Relaxed structures: SnZn2F6

In SnZn2F6, every Zn atom was replaced by Mg or Hg. Each began in the structure of SnZn2F6, and the atoms and the lattice relaxed within its symmetry.

SnZn2F6 (P-62m), relaxed in PBEsol (VASP):
{"group": "P-62m", "cell": {"a": 5.127, "c": 5.486}, "sites": [["F", "6i", 0, 0.6287, 0.2285], ["Sn", "1b", 0, 0, 0.5], ["Zn", "2c", "1/3", "2/3", 0]]}

SnHg2F6 (P-62m), unstable to distortion according to a learned potential, relaxed in PBEsol (VASP):
{"group": "P-62m", "cell": {"a": 5.206, "c": 6.165}, "sites": [["F", "6i", 0, 0.7032, 0.291], ["Hg", "2c", "1/3", "2/3", 0], ["Sn", "1b", 0, 0, 0.5]]}
